Relaxed point defects in HfAs2O7 (C2)

Each is one defect in a periodic cell, named by the atoms that it adds and removes. Nearby atoms may have rearranged, and its site needn't be the most stable one. Unless it was free, the lattice is the bulk crystal's, which may come from another functional.

One interstitial He atom (As4HeHf2O14), relaxed in r2SCAN with the lattice free:
21
Lattice="2.4238 4.1841 4.8305 4.9094 -0.0199 9.647 7.0823 -0.052 0.0604" pbc="T T T"
O 4.278 0.153 1.387
As 8.071 0.028 2.014
As 5.068 0.025 2.839
O 1.866 0.235 3.361
O 5.385 1.51 3.524
O 7.861 3.145 3.958
Hf 5.994 2.977 4.825
O 4.126 3.242 5.679
O 6.604 1.524 6.145
O 3.153 0.194 6.195
As 6.995 0.055 6.821
O 9.01 3.409 7.32
As 3.965 0.054 7.643
O 7.889 0.182 8.219
O 4.26 1.546 8.322
O 6.729 3.188 8.731
Hf 4.884 3.01 9.618
He 7.996 1.885 10.145
O 10.11 3.214 10.538
O 12.563 1.472 10.982
O 7.922 3.468 12.124
